Relaxed structures from a DFT study of AlH3(N(CH3)3) adsorbed on Al/Ni-terminated NiAl(110) precovered with 1.8 (Cp) per nm²

They can include metastable forms and reference structures, such as a clean host or a free molecule. Learned potentials proposed many of the starting structures, and made any amorphous part.

A slab (Al57C18H27NNi56), relaxed in rev-vdW-DF2 with the first 56 atoms held:
159
Lattice="14.112 0 0 -4.704 11.6418 0 0 0 27.5" pbc="T T F"
Ni 0 0 6
Ni 7.056 0 6
Al 4.704 0.832 6
Al 11.76 0.832 6
Ni 2.352 1.663 6
Ni 9.408 1.663 6
Al 0 2.495 6
Al 7.056 2.495 6
Ni 4.704 3.326 6
Ni 11.76 3.326 6
Al 2.352 4.158 6
Al 9.408 4.158 6
Ni 0 4.989 6
Ni 7.056 4.989 6
Al -2.352 5.821 6
Al 4.704 5.821 6
Ni 2.352 6.652 6
Ni 9.408 6.652 6
Al 0 7.484 6
Al 7.056 7.484 6
Ni -2.352 8.316 6
Ni 4.704 8.316 6
Al 2.352 9.147 6
Al 9.408 9.147 6
Ni 0 9.979 6
Ni 7.056 9.979 6
Al -2.352 10.81 6
Al 4.704 10.81 6
Ni 3.528 0 8.037
Ni 10.584 0 8.037
Al 1.176 0.832 8.037
Al 8.232 0.832 8.037
Ni 5.88 1.663 8.037
Ni 12.936 1.663 8.037
Al 3.528 2.495 8.037
Al 10.584 2.495 8.037
Ni 1.176 3.326 8.037
Ni 8.232 3.326 8.037
Al -1.176 4.158 8.037
Al 5.88 4.158 8.037
Ni 3.528 4.989 8.037
Ni 10.584 4.989 8.037
Al 1.176 5.821 8.037
Al 8.232 5.821 8.037
Ni -1.176 6.652 8.037
Ni 5.88 6.652 8.037
Al 3.528 7.484 8.037
Al 10.584 7.484 8.037
Ni 1.176 8.316 8.037
Ni 8.232 8.316 8.037
Al -1.176 9.147 8.037
Al 5.88 9.147 8.037
Ni -3.528 9.979 8.037
Ni 3.528 9.979 8.037
Al 1.176 10.81 8.037
Al 8.232 10.81 8.037
Ni 2.362 1.671 9.974
Ni 9.414 1.671 10.026
Al 9.412 4.166 10.012
Ni -0.014 4.974 10.04
Al -2.347 5.83 10.032
Ni 9.393 6.688 10.042
Al -0.002 7.479 10.022
Ni 4.719 8.289 10.046
Ni -2.365 8.352 10.049
Al 2.351 9.146 10.028
Ni -0.013 9.988 10.044
Al 4.694 10.806 10
Ni 7.035 0.013 10.066
Al 4.69 0.823 10.107
Al 11.775 0.861 10.082
Al -0.009 2.485 10.058
Al 7.031 2.465 10.078
Ni 4.716 3.325 10.131
Ni 11.776 3.34 10.141
Al 2.373 4.17 10.063
Ni 7.007 4.972 10.089
Al 4.7 5.807 10.142
Ni 2.356 6.632 10.063
Al 7.057 7.479 10.099
Al 9.412 9.162 10.136
Ni 7.099 9.984 10.077
Al -2.341 10.83 10.112
Ni 9.407 11.626 10.138
Ni 8.286 3.325 11.915
Ni 1.169 3.352 11.939
Ni 10.603 4.977 11.947
Ni 5.805 11.629 11.917
Ni -1.184 6.665 11.96
Ni 1.174 8.283 11.959
Ni 3.552 9.992 11.957
Al 8.248 0.83 12.123
Al 1.235 0.891 12.064
Ni 12.937 1.764 12.097
Al 3.461 2.483 12.066
Al 8.267 5.749 12.057
Al 1.105 5.833 12.119
Al 10.623 7.433 12.083
Al 3.489 7.54 12.084
Al -1.122 9.092 12.096
Al 5.86 9.199 12.054
Al 1.237 10.708 12.07
Ni 5.872 1.556 12.203
Al 10.543 2.492 12.209
Al 5.932 4.062 12.192
Ni 3.429 5.019 12.176
Ni 5.885 6.737 12.156
Ni 8.248 8.22 12.156
Ni -3.458 9.994 12.152
Al 8.164 10.897 12.169
Al -1.17 4.234 12.262
Ni -1.1 11.562 12.254
H 6.242 1.691 13.717
H -1.287 11.228 13.774
C 3.708 6.044 14.105
C 4.928 6.884 14.098
C 9.275 8.15 14.068
C 8.087 8.956 14.133
C 10.441 9.069 14.086
Al 4.681 0.841 14.197
C 5.585 4.621 14.213
C 4.12 4.678 14.186
C 6.057 6.008 14.164
C -4.175 10.405 14.162
C 8.469 10.373 14.2
C 12.801 2.132 14.339
H 10.881 0.982 14.55
H 13.554 1.356 14.463
C 11.391 1.946 14.543
H 2.757 6.405 14.501
H 9.337 7.146 14.494
H 4.923 7.905 14.485
H -2.706 8.764 14.494
H -3.585 11.238 14.547
C -1.042 3.527 14.592
H 3.497 3.881 14.59
H 7.03 6.307 14.553
H 7.151 8.596 14.56
H -0.044 3.951 14.696
H 0.767 9.418 14.721
H 2.717 10.862 14.685
H 6.105 3.869 14.812
H 7.914 11.057 14.847
C 10.817 3.196 14.864
C 11.851 4.164 14.901
H 9.758 3.389 15.025
H 11.724 5.227 15.096
H 3.957 1.83 15.236
C 2.39 11.326 15.628
H 7.443 0.726 15.651
H -0.636 9.838 15.749
C 0.459 9.878 15.672
N 0.907 11.294 15.719
H 0.906 9.317 16.511
H 2.827 10.773 16.478
C 5.207 0.23 17.026
H 4.114 0.21 17.117
H 5.539 1.274 17.087
H 0.958 11.287 17.844

A slab (Al57C18H27NNi56), relaxed in rev-vdW-DF2 with the first 56 atoms held:
159
Lattice="14.112 0 0 -4.704 11.6418 0 0 0 27.5" pbc="T T F"
Ni 0 0 6
Ni 7.056 0 6
Al 4.704 0.832 6
Al 11.76 0.832 6
Ni 2.352 1.663 6
Ni 9.408 1.663 6
Al 0 2.495 6
Al 7.056 2.495 6
Ni 4.704 3.326 6
Ni 11.76 3.326 6
Al 2.352 4.158 6
Al 9.408 4.158 6
Ni 0 4.989 6
Ni 7.056 4.989 6
Al -2.352 5.821 6
Al 4.704 5.821 6
Ni 2.352 6.652 6
Ni 9.408 6.652 6
Al 0 7.484 6
Al 7.056 7.484 6
Ni -2.352 8.316 6
Ni 4.704 8.316 6
Al 2.352 9.147 6
Al 9.408 9.147 6
Ni 0 9.979 6
Ni 7.056 9.979 6
Al -2.352 10.81 6
Al 4.704 10.81 6
Ni 3.528 0 8.037
Ni 10.584 0 8.037
Al 1.176 0.832 8.037
Al 8.232 0.832 8.037
Ni 5.88 1.663 8.037
Ni 12.936 1.663 8.037
Al 3.528 2.495 8.037
Al 10.584 2.495 8.037
Ni 1.176 3.326 8.037
Ni 8.232 3.326 8.037
Al -1.176 4.158 8.037
Al 5.88 4.158 8.037
Ni 3.528 4.989 8.037
Ni 10.584 4.989 8.037
Al 1.176 5.821 8.037
Al 8.232 5.821 8.037
Ni -1.176 6.652 8.037
Ni 5.88 6.652 8.037
Al 3.528 7.484 8.037
Al 10.584 7.484 8.037
Ni 1.176 8.316 8.037
Ni 8.232 8.316 8.037
Al -1.176 9.147 8.037
Al 5.88 9.147 8.037
Ni -3.528 9.979 8.037
Ni 3.528 9.979 8.037
Al 1.176 10.81 8.037
Al 8.232 10.81 8.037
Ni 2.361 1.674 9.97
Ni 9.411 1.669 10.03
Al 9.411 4.166 10.012
Ni -0.015 4.973 10.04
Al -2.347 5.83 10.032
Ni 9.394 6.687 10.042
Al -0.003 7.477 10.02
Ni 4.721 8.289 10.044
Al 2.352 9.145 10.027
Ni -0.016 9.986 10.043
Al 4.696 10.808 9.998
Ni 7.038 0.016 10.066
Al 4.69 0.823 10.108
Al 11.775 0.86 10.082
Al -0.01 2.485 10.058
Al 7.03 2.464 10.081
Ni 4.715 3.326 10.128
Ni 11.775 3.339 10.141
Al 2.373 4.171 10.063
Ni 7.006 4.972 10.09
Al 4.7 5.808 10.142
Ni 2.355 6.631 10.062
Al 7.058 7.479 10.098
Ni -2.364 8.353 10.052
Al 9.413 9.162 10.136
Ni 7.1 9.984 10.078
Al -2.34 10.831 10.113
Ni 9.407 11.626 10.138
Ni 8.285 3.324 11.917
Ni 1.167 3.351 11.938
Ni 10.603 4.976 11.947
Ni 5.804 11.628 11.918
Ni -1.184 6.663 11.961
Ni 1.172 8.279 11.953
Ni 3.557 9.994 11.951
Al 8.246 0.827 12.14
Al 1.237 0.89 12.063
Ni 12.937 1.764 12.097
Al 3.459 2.484 12.06
Al 8.267 5.749 12.058
Al 1.104 5.831 12.119
Al 10.624 7.433 12.084
Al 3.489 7.542 12.081
Al -1.118 9.089 12.108
Al 5.862 9.197 12.053
Al 1.238 10.707 12.06
Ni 5.872 1.553 12.21
Al 10.542 2.491 12.209
Al 5.93 4.061 12.192
Ni 3.428 5.022 12.176
Ni 5.889 6.736 12.154
Ni 8.251 8.222 12.156
Ni -3.456 9.993 12.152
Al 8.165 10.898 12.17
Al -1.171 4.233 12.264
Ni -1.097 11.553 12.258
H 6.249 1.654 13.725
H -1.238 11.179 13.776
C 3.712 6.059 14.101
C 4.937 6.891 14.096
C 9.276 8.151 14.068
C 8.09 8.96 14.134
C 10.444 9.067 14.087
Al 4.639 0.884 14.186
C 5.579 4.623 14.213
C 4.114 4.69 14.184
C 6.06 6.007 14.163
C -4.168 10.404 14.161
C 8.476 10.377 14.2
C 12.806 2.139 14.34
H 10.902 0.958 14.539
H -0.542 1.374 14.463
C 11.397 1.929 14.538
H 2.763 6.426 14.497
H 9.335 7.147 14.495
H 4.938 7.912 14.482
H -2.704 8.759 14.494
H -3.576 11.236 14.547
C -1.061 3.537 14.598
H 3.485 3.899 14.589
H 7.036 6.301 14.551
H 7.152 8.603 14.56
H -0.071 3.977 14.708
H 6.095 3.87 14.815
H 1.07 9.55 14.85
H 2.499 10.61 14.797
H 7.924 11.062 14.849
C 10.803 3.17 14.858
C 11.82 4.153 14.902
H 9.74 3.345 15.016
H 11.676 5.214 15.098
H 3.904 1.869 15.229
C 1.656 10.283 15.423
N 0.807 11.445 15.779
H 7.173 1.105 15.924
H -0.908 10.238 16.066
H 2.045 9.806 16.341
C 6.328 0.778 16.545
C -0.317 10.974 16.628
H 5.708 1.646 16.803
H 3.749 0.184 16.891
H 6.712 0.307 17.465
H 0.076 10.502 17.544

A slab (Al57C18H27NNi56), relaxed in rev-vdW-DF2 with the first 56 atoms held:
159
Lattice="14.112 0 0 -4.704 11.6418 0 0 0 27.5" pbc="T T F"
Ni 0 0 6
Ni 7.056 0 6
Al 4.704 0.832 6
Al 11.76 0.832 6
Ni 2.352 1.663 6
Ni 9.408 1.663 6
Al 0 2.495 6
Al 7.056 2.495 6
Ni 4.704 3.326 6
Ni 11.76 3.326 6
Al 2.352 4.158 6
Al 9.408 4.158 6
Ni 0 4.989 6
Ni 7.056 4.989 6
Al -2.352 5.821 6
Al 4.704 5.821 6
Ni 2.352 6.652 6
Ni 9.408 6.652 6
Al 0 7.484 6
Al 7.056 7.484 6
Ni -2.352 8.316 6
Ni 4.704 8.316 6
Al 2.352 9.147 6
Al 9.408 9.147 6
Ni 0 9.979 6
Ni 7.056 9.979 6
Al -2.352 10.81 6
Al 4.704 10.81 6
Ni 3.528 0 8.037
Ni 10.584 0 8.037
Al 1.176 0.832 8.037
Al 8.232 0.832 8.037
Ni 5.88 1.663 8.037
Ni 12.936 1.663 8.037
Al 3.528 2.495 8.037
Al 10.584 2.495 8.037
Ni 1.176 3.326 8.037
Ni 8.232 3.326 8.037
Al -1.176 4.158 8.037
Al 5.88 4.158 8.037
Ni 3.528 4.989 8.037
Ni 10.584 4.989 8.037
Al 1.176 5.821 8.037
Al 8.232 5.821 8.037
Ni -1.176 6.652 8.037
Ni 5.88 6.652 8.037
Al 3.528 7.484 8.037
Al 10.584 7.484 8.037
Ni 1.176 8.316 8.037
Ni 8.232 8.316 8.037
Al -1.176 9.147 8.037
Al 5.88 9.147 8.037
Ni -3.528 9.979 8.037
Ni 3.528 9.979 8.037
Al 1.176 10.81 8.037
Al 8.232 10.81 8.037
Ni 7.04 0.015 10.036
Ni 9.39 1.677 10.044
Ni 4.702 3.306 10.034
Ni 0.028 4.998 10.01
Al 0.001 7.488 10.036
Al 7.056 7.49 10.027
Ni -2.348 8.315 9.998
Ni 4.699 8.3 10.044
Al 2.353 9.14 10.043
Al 9.413 9.143 10.027
Ni 7.055 9.989 10.037
Al 4.698 10.796 10.022
Al 4.705 0.83 10.104
Al 11.784 0.829 10.075
Ni 2.35 1.639 10.05
Al -0.01 2.476 10.058
Al 7.044 2.484 10.102
Ni 11.766 3.333 10.084
Al 2.381 4.172 10.059
Al 9.418 4.157 10.144
Ni 7.093 4.973 10.088
Al 4.684 5.802 10.064
Al 11.754 5.813 10.083
Ni 2.352 6.637 10.146
Ni 9.404 6.623 10.1
Ni -0.012 9.998 10.056
Al -2.329 10.816 10.094
Ni 0.021 0.006 10.165
Ni 1.191 3.321 11.909
Ni 5.883 6.677 11.922
Ni 8.238 8.322 11.937
Ni 5.844 11.603 11.945
Al 5.854 4.16 12.049
Ni -1.137 6.673 11.973
Ni 1.177 8.28 11.97
Ni -3.568 9.961 11.959
Ni 3.56 9.964 11.971
Al 8.245 0.76 12.086
Ni 12.969 1.635 12.107
Al 10.597 2.443 12.065
Al 3.501 2.514 12.051
Ni 8.197 3.258 12.138
Al -1.085 4.186 12.073
Ni 3.52 5.016 12.14
Al 10.623 7.517 12.107
Al -1.18 9.097 12.133
Al 1.24 10.722 12.076
Al 1.226 0.832 12.249
Ni 5.88 1.606 12.227
Ni 10.717 4.956 12.181
Al 8.19 5.894 12.195
Al 3.54 7.533 12.232
Al 5.892 9.135 12.171
Al 8.196 10.752 12.199
Ni -1.117 11.588 12.204
Al 1.142 5.816 12.257
H -1.334 11.296 13.718
H 6.199 1.738 13.755
C 9.122 3.127 14.075
C 10.389 3.9 14.079
Al 4.613 0.932 14.165
C 8.047 4.07 14.171
C 10.049 5.291 14.193
C 8.597 5.419 14.255
C 13.422 1.415 14.363
C 3.339 5.221 14.353
C 0.674 0.961 14.543
H 9.069 2.115 14.481
H 13.117 2.451 14.5
H 11.305 3.495 14.511
H 7.051 3.812 14.53
H 3.908 4.306 14.524
H 11.49 0.293 14.561
C 12.579 0.277 14.552
C 1.923 5.314 14.611
H 10.733 6.038 14.594
C 3.869 6.546 14.556
H 4.931 6.793 14.575
H 1.53 1.616 14.719
H 1.254 4.457 14.688
H 0.608 9.545 14.742
H 8.107 6.214 14.82
C 8.692 10.789 14.792
H 2.581 10.996 14.797
C -4.071 11.214 14.802
C 1.606 6.65 14.915
C 2.805 7.412 14.877
H 8.345 9.77 14.949
H -3.209 10.566 14.946
H 3.835 1.981 15.111
H 0.606 7.032 15.11
H 2.896 8.482 15.054
H -0.829 9.966 15.715
C 0.268 10.002 15.683
N 0.723 11.416 15.746
C 2.209 11.437 15.735
H 7.265 0.833 15.803
H 0.68 9.437 16.537
H 2.597 10.861 16.593
C 4.952 0.367 17.024
H 3.856 0.354 17.051
H 5.288 1.409 17.093
H 0.65 11.429 17.872

A slab (Al57C18H27NNi56), relaxed in rev-vdW-DF2 with the first 56 atoms held:
159
Lattice="14.112 0 0 -4.704 11.6418 0 0 0 27.5" pbc="T T F"
Ni 0 0 6
Ni 7.056 0 6
Al 4.704 0.832 6
Al 11.76 0.832 6
Ni 2.352 1.663 6
Ni 9.408 1.663 6
Al 0 2.495 6
Al 7.056 2.495 6
Ni 4.704 3.326 6
Ni 11.76 3.326 6
Al 2.352 4.158 6
Al 9.408 4.158 6
Ni 0 4.989 6
Ni 7.056 4.989 6
Al -2.352 5.821 6
Al 4.704 5.821 6
Ni 2.352 6.652 6
Ni 9.408 6.652 6
Al 0 7.484 6
Al 7.056 7.484 6
Ni -2.352 8.316 6
Ni 4.704 8.316 6
Al 2.352 9.147 6
Al 9.408 9.147 6
Ni 0 9.979 6
Ni 7.056 9.979 6
Al -2.352 10.81 6
Al 4.704 10.81 6
Ni 3.528 0 8.037
Ni 10.584 0 8.037
Al 1.176 0.832 8.037
Al 8.232 0.832 8.037
Ni 5.88 1.663 8.037
Ni 12.936 1.663 8.037
Al 3.528 2.495 8.037
Al 10.584 2.495 8.037
Ni 1.176 3.326 8.037
Ni 8.232 3.326 8.037
Al -1.176 4.158 8.037
Al 5.88 4.158 8.037
Ni 3.528 4.989 8.037
Ni 10.584 4.989 8.037
Al 1.176 5.821 8.037
Al 8.232 5.821 8.037
Ni -1.176 6.652 8.037
Ni 5.88 6.652 8.037
Al 3.528 7.484 8.037
Al 10.584 7.484 8.037
Ni 1.176 8.316 8.037
Ni 8.232 8.316 8.037
Al -1.176 9.147 8.037
Al 5.88 9.147 8.037
Ni -3.528 9.979 8.037
Ni 3.528 9.979 8.037
Al 1.176 10.81 8.037
Al 8.232 10.81 8.037
Ni 7.045 0.01 10.048
Al 11.759 0.829 10.046
Ni 2.374 1.652 9.996
Ni 9.402 1.66 10.036
Al 0.01 2.489 10.003
Ni 7.051 4.969 9.986
Al 0.013 7.492 10.018
Ni -2.363 8.344 10.047
Ni 4.703 8.286 10.033
Al 2.364 9.142 10.039
Ni 0.001 10.008 10.047
Al 4.698 10.79 10.011
Al 4.71 0.834 10.116
Al 7.025 2.468 10.07
Ni 4.708 3.32 10.084
Ni 11.757 3.335 10.136
Al 2.372 4.171 10.073
Al 9.424 4.153 10.079
Ni 0.007 4.995 10.058
Al 4.691 5.8 10.076
Al 11.753 5.804 10.075
Ni 2.365 6.638 10.135
Ni 9.396 6.641 10.107
Al 7.077 7.481 10.073
Al 9.407 9.137 10.149
Ni 7.087 9.967 10.091
Al -2.329 10.823 10.116
Ni -4.685 11.604 10.104
Ni 12.962 1.715 11.926
Ni 1.137 3.304 11.924
Ni 8.224 3.265 11.938
Ni -1.126 6.672 11.939
Ni 5.834 11.597 11.928
Ni 5.882 6.64 11.954
Ni 1.208 8.277 11.958
Ni 3.56 9.972 11.97
Al 8.255 0.787 12.124
Al 1.206 0.882 12.093
Al 3.468 2.502 12.06
Al 5.917 4.16 12.116
Ni 10.611 4.94 12.123
Ni 3.538 4.997 12.136
Al 8.175 5.715 12.107
Al 10.639 7.453 12.078
Al -1.097 9.099 12.098
Al 5.86 9.123 12.1
Ni -3.44 9.987 12.142
Al 1.254 10.737 12.09
Ni 5.89 1.646 12.248
Al 10.58 2.409 12.205
Al -1.135 4.172 12.221
Al 1.16 5.81 12.234
Al 3.548 7.524 12.236
Ni 8.223 8.169 12.186
Al 8.177 10.899 12.176
Ni -1.081 11.599 12.24
H 6.166 1.876 13.764
H -1.286 11.293 13.766
C 9.295 8.156 14.08
C -3.647 9.07 14.078
Al 4.628 0.953 14.201
C 8.112 8.965 14.169
C -4.148 10.41 14.151
C 8.5 10.376 14.214
C 3.337 5.178 14.337
C 10.873 4.569 14.352
C 10.328 3.25 14.522
H 3.871 4.242 14.512
H 10.297 5.482 14.494
C 3.919 6.479 14.55
H 9.336 7.166 14.538
H -2.683 8.767 14.49
H -3.561 11.251 14.522
H 9.262 3.023 14.554
C 12.286 4.465 14.612
C 1.925 5.324 14.609
H 4.991 6.679 14.564
H 7.178 8.598 14.595
H 1.233 4.487 14.692
H -1.156 5.319 14.711
H 0.78 9.595 14.749
C 11.389 2.366 14.819
H 2.684 11.111 14.801
H 7.945 11.097 14.819
C 12.591 3.117 14.88
C 1.667 6.667 14.934
C 2.893 7.384 14.888
H 11.293 1.293 14.972
H -0.529 2.71 15.067
H 0.687 7.091 15.143
H 3.026 8.447 15.075
H 3.842 1.972 15.167
H -0.659 9.945 15.749
C 0.435 10.031 15.698
C 2.304 11.558 15.731
H 7.312 0.971 15.767
N 0.821 11.465 15.762
H 0.888 9.483 16.542
H 2.73 11.023 16.598
C 5.039 0.385 17.05
H 3.945 0.322 17.089
H 5.327 1.441 17.123
H 0.772 11.46 17.889

A slab (Al57C18H27NNi56), relaxed in rev-vdW-DF2 with the first 56 atoms held:
159
Lattice="14.112 0 0 -4.704 11.6418 0 0 0 27.5" pbc="T T F"
Ni 0 0 6
Ni 7.056 0 6
Al 4.704 0.832 6
Al 11.76 0.832 6
Ni 2.352 1.663 6
Ni 9.408 1.663 6
Al 0 2.495 6
Al 7.056 2.495 6
Ni 4.704 3.326 6
Ni 11.76 3.326 6
Al 2.352 4.158 6
Al 9.408 4.158 6
Ni 0 4.989 6
Ni 7.056 4.989 6
Al -2.352 5.821 6
Al 4.704 5.821 6
Ni 2.352 6.652 6
Ni 9.408 6.652 6
Al 0 7.484 6
Al 7.056 7.484 6
Ni -2.352 8.316 6
Ni 4.704 8.316 6
Al 2.352 9.147 6
Al 9.408 9.147 6
Ni 0 9.979 6
Ni 7.056 9.979 6
Al -2.352 10.81 6
Al 4.704 10.81 6
Ni 3.528 0 8.037
Ni 10.584 0 8.037
Al 1.176 0.832 8.037
Al 8.232 0.832 8.037
Ni 5.88 1.663 8.037
Ni 12.936 1.663 8.037
Al 3.528 2.495 8.037
Al 10.584 2.495 8.037
Ni 1.176 3.326 8.037
Ni 8.232 3.326 8.037
Al -1.176 4.158 8.037
Al 5.88 4.158 8.037
Ni 3.528 4.989 8.037
Ni 10.584 4.989 8.037
Al 1.176 5.821 8.037
Al 8.232 5.821 8.037
Ni -1.176 6.652 8.037
Ni 5.88 6.652 8.037
Al 3.528 7.484 8.037
Al 10.584 7.484 8.037
Ni 1.176 8.316 8.037
Ni 8.232 8.316 8.037
Al -1.176 9.147 8.037
Al 5.88 9.147 8.037
Ni -3.528 9.979 8.037
Ni 3.528 9.979 8.037
Al 1.176 10.81 8.037
Al 8.232 10.81 8.037
Al 4.686 0.817 10.015
Ni 2.353 1.66 9.999
Al 0.014 2.501 10.018
Ni 11.77 3.351 10.045
Ni -0.009 4.982 10.025
Al -2.337 5.835 10.023
Ni 9.404 6.693 10.032
Al 0.001 7.481 10.04
Ni 4.717 8.275 10.046
Al 2.345 9.135 10.034
Ni 0.009 9.977 10.022
Al 4.697 10.798 10.023
Ni 2.338 11.627 10.041
Al 11.768 0.845 10.051
Ni 9.409 1.669 10.133
Al 7.073 2.482 10.09
Ni 4.707 3.333 10.097
Al 2.358 4.155 10.083
Al 9.404 4.152 10.06
Ni 7.017 4.969 10.116
Al 4.699 5.801 10.141
Ni 2.358 6.62 10.074
Al 7.058 7.479 10.098
Ni -2.356 8.342 10.073
Al 9.417 9.163 10.148
Ni 7.1 9.972 10.08
Al -2.358 10.806 10.095
Ni 9.41 11.625 10.104
Ni 10.531 0.019 11.931
Ni 5.803 1.569 11.931
Ni 13.001 1.724 11.94
Ni 10.651 5.021 11.934
Ni 3.577 0.003 11.991
Ni 1.132 3.31 11.978
Al 8.285 5.787 12.023
Ni -1.185 6.66 11.975
Ni 1.184 8.298 11.97
Ni 3.505 9.961 11.95
Al 1.222 0.863 12.119
Al 3.482 2.453 12.113
Ni 8.323 3.278 12.089
Al 1.087 5.822 12.13
Ni 5.893 6.692 12.149
Al 10.62 7.448 12.103
Al 3.5 7.518 12.104
Al -1.09 9.142 12.133
Al 5.84 9.197 12.062
Al 8.189 0.771 12.191
Al 10.681 2.494 12.195
Al 5.915 4.036 12.167
Al -1.159 4.18 12.201
Ni 3.39 5 12.16
Ni 8.23 8.266 12.156
Ni -3.411 9.966 12.186
Al 1.181 10.768 12.184
Al 8.172 10.922 12.187
C 4.044 4.623 14.138
C 6.024 5.894 14.136
C 3.675 6.006 14.065
C 4.924 6.809 14.068
C 9.172 8.139 14.095
C 10.405 8.961 14.109
C 5.509 4.514 14.185
C 8.054 9.033 14.161
C -4.101 10.335 14.191
C 8.548 10.413 14.224
C 8.595 3.007 14.299
C 8.08 1.676 14.498
C 10.019 2.927 14.503
H 8.026 3.916 14.481
H 2.757 6.387 14.514
H 9.161 7.13 14.51
H 4.947 7.805 14.517
H -2.768 8.586 14.52
H 7.02 1.427 14.568
H 10.678 3.79 14.597
H 3.389 3.866 14.572
H 6.991 6.171 14.559
H 7.08 8.752 14.566
H -3.458 11.114 14.6
C 9.168 0.809 14.756
C 10.357 1.583 14.762
H 5.968 3.774 14.847
H 8.04 11.158 14.84
H 11.362 1.21 14.945
H 4.415 11.376 14.921
H 2.323 10.007 15.103
H 1.404 8.535 15.505
H 0.623 10.143 15.667
C 1.57 9.585 15.783
H 4.721 9.372 16.187
H 3.001 11.54 16.903
H 3.354 7.155 16.979
N 2.056 9.663 17.183
Al 3.835 8.65 17.337
H 1.303 11.636 17.477
C 2.254 11.082 17.565
H 0.927 7.987 17.804
H 0.099 9.567 18.022
C 1.064 9.037 18.09
H 2.615 11.131 18.6
H 4.238 8.96 18.861
H 1.436 9.084 19.121

A slab (Al57C18H27NNi56), relaxed in rev-vdW-DF2 with the first 56 atoms held:
159
Lattice="14.112 0 0 -4.704 11.6418 0 0 0 25" pbc="T T F"
Ni 0 0 6
Ni 7.056 0 6
Al 4.704 0.832 6
Al 11.76 0.832 6
Ni 2.352 1.663 6
Ni 9.408 1.663 6
Al 0 2.495 6
Al 7.056 2.495 6
Ni 4.704 3.326 6
Ni 11.76 3.326 6
Al 2.352 4.158 6
Al 9.408 4.158 6
Ni 0 4.989 6
Ni 7.056 4.989 6
Al -2.352 5.821 6
Al 4.704 5.821 6
Ni 2.352 6.652 6
Ni 9.408 6.652 6
Al 0 7.484 6
Al 7.056 7.484 6
Ni -2.352 8.316 6
Ni 4.704 8.316 6
Al 2.352 9.147 6
Al 9.408 9.147 6
Ni 0 9.979 6
Ni 7.056 9.979 6
Al -2.352 10.81 6
Al 4.704 10.81 6
Ni 3.528 0 8.037
Ni 10.584 0 8.037
Al 1.176 0.832 8.037
Al 8.232 0.832 8.037
Ni 5.88 1.663 8.037
Ni 12.936 1.663 8.037
Al 3.528 2.495 8.037
Al 10.584 2.495 8.037
Ni 1.176 3.326 8.037
Ni 8.232 3.326 8.037
Al -1.176 4.158 8.037
Al 5.88 4.158 8.037
Ni 3.528 4.989 8.037
Ni 10.584 4.989 8.037
Al 1.176 5.821 8.037
Al 8.232 5.821 8.037
Ni -1.176 6.652 8.037
Ni 5.88 6.652 8.037
Al 3.528 7.484 8.037
Al 10.584 7.484 8.037
Ni 1.176 8.316 8.037
Ni 8.232 8.316 8.037
Al -1.176 9.147 8.037
Al 5.88 9.147 8.037
Ni -3.528 9.979 8.037
Ni 3.528 9.979 8.037
Al 1.176 10.81 8.037
Al 8.232 10.81 8.037
Ni 0.003 0 10.03
Al 4.708 0.839 10.032
Ni 2.363 1.691 10.036
Al 0.013 2.506 10.017
Ni 4.689 3.324 10.033
Al 2.354 4.162 10.044
Ni -0.01 5.024 10.045
Al 4.692 5.814 10.026
Ni 4.712 8.313 10.031
Al -2.339 10.841 10.031
Al 4.689 10.808 10.026
Ni 2.343 11.64 9.991
Al 11.764 0.822 10.053
Ni 9.411 1.687 10.096
Al 7.059 2.493 10.091
Ni 11.719 3.331 10.08
Ni 7.054 4.958 10.06
Al -2.352 5.829 10.102
Ni 9.415 6.628 10.065
Ni 2.344 6.675 10.063
Al 0.004 7.498 10.145
Al 7.063 7.491 10.078
Ni -2.309 8.328 10.063
Al 2.334 9.141 10.083
Al 9.38 9.141 10.061
Ni -0.007 9.961 10.107
Al 9.399 4.149 10.15
Ni 7.042 9.958 10.154
Ni 13.009 1.678 11.932
Ni 5.841 6.607 11.946
Ni -3.52 10.037 11.904
Ni 5.85 11.578 11.943
Ni 3.551 0.062 11.955
Ni 5.817 1.657 11.984
Ni 1.188 3.324 11.97
Ni 3.509 4.992 11.978
Al 10.573 7.561 12.031
Ni 3.541 9.989 11.963
Al 8.187 0.791 12.104
Al -1.149 4.115 12.056
Al 5.786 4.152 12.135
Al 1.207 5.778 12.1
Al 8.18 5.849 12.074
Al 3.575 7.478 12.123
Ni 8.195 8.362 12.117
Al 1.205 10.863 12.117
Al 1.208 0.849 12.159
Al 10.651 2.385 12.182
Al 3.507 2.514 12.23
Ni 8.096 3.326 12.177
Ni 10.58 5.082 12.159
Ni -1.161 6.603 12.163
Ni 1.261 8.321 12.18
Al 5.82 9.116 12.239
Al -1.23 9.26 12.202
Al 8.249 10.88 12.204
C 8.374 4.335 14.088
C 10.729 4.302 14.125
C 9.594 5.18 14.066
C -0.205 6.498 14.11
C 1.004 7.351 14.132
C 10.257 2.909 14.194
C 8.79 2.967 14.167
C -1.344 7.368 14.187
C 0.572 8.71 14.226
C -0.884 8.75 14.267
C 7.893 8.782 14.368
H 11.687 4.607 14.548
H 7.434 4.691 14.512
H -0.196 5.484 14.511
H 9.606 6.173 14.519
H 1.958 6.998 14.525
H 8.501 7.888 14.503
C 8.393 10.123 14.512
H 8.158 2.185 14.589
H -2.317 7.052 14.562
C 6.475 8.839 14.604
H 1.204 9.516 14.595
H 9.451 10.389 14.584
H 5.827 7.967 14.708
H 10.767 2.188 14.837
H -1.438 9.527 14.799
C 6.117 10.185 14.839
C 7.291 10.974 14.772
H 12.047 0.413 14.892
H 0.18 1.532 15.029
H 5.107 10.556 15.008
H 1.231 2.959 15.167
C 0.436 2.387 15.668
H -2.674 11.247 15.712
H -0.46 3.026 15.791
H 3.597 1.838 16.074
Al 2.602 0.745 16.713
H 13.721 0.236 16.993
N 0.915 1.904 16.985
H 2.055 3.648 17.35
C -0.146 1.094 17.634
H 13.059 1.705 17.792
C 1.268 3.061 17.844
H 0.381 3.699 18.015
H 2.883 0.275 18.225
H 0.223 0.726 18.6
H 1.647 2.691 18.805
